Relaxed structures: Im-3m V(100) on Fm-3m NdS(100)

2 cells of V(100) on 1 of NdS(100), with [011] along [011]; the film is strained by −3.7% and −3.7% in the plane and +3.7% along its normal. The learned potential PET-MAD placed the film on the substrate, for up to three pairs of terminations. DFT then relaxed up to 6 Å on each side of the interface, with the rest of the substrate held and the rest of the film rigid, and the same atoms of each slab alone.

The interface (Nd5S5V16), relaxed in r2SCAN+rVV10:
26
Lattice="4.0555 0 0 0 4.0555 0 0 0 38.4" pbc="T T F"
S 2.029 2.035 6.783
Nd 0 0.007 7.041
S 0 0.006 9.87
Nd 2.029 2.033 9.853
Nd 0 0 12.809
S 2.028 2.028 12.809
S 0.001 4.051 15.621
Nd 2.029 2.024 15.666
Nd 0.004 4.047 18.46
S 2.032 2.02 19.261
V 0.006 2.018 20.883
V 2.031 4.047 20.883
V 0.011 4.048 22.339
V 2.038 2.02 22.422
V 0.016 2.02 23.878
V 2.042 4.048 23.878
V 2.057 2.02 25.43
V 0.03 4.048 25.467
V 0.049 2.018 26.982
V 2.076 4.046 26.982
V 2.074 2.017 28.554
V 0.047 4.044 28.554
V 0.046 2.013 30.088
V 2.073 4.041 30.088
V 2.068 2.009 31.511
V 0.04 4.037 31.511

The strained slab of Im-3m V(100) alone (V16), relaxed in r2SCAN+rVV10:
16
Lattice="4.0555 0 0 0 4.0555 0 0 0 24" pbc="T T F"
V 0.029 2.002 6.72
V 2.057 4.03 6.72
V 2.062 2.006 8.141
V 0.034 4.034 8.141
V 0.036 2.01 9.676
V 2.064 4.037 9.676
V 2.067 2.011 11.248
V 0.039 4.039 11.248
V 0.04 2.012 12.752
V 2.067 4.04 12.752
V 2.065 2.01 14.324
V 0.038 4.038 14.324
V 0.036 2.007 15.858
V 2.064 4.035 15.858
V 2.059 2.003 17.28
V 0.031 4.031 17.28
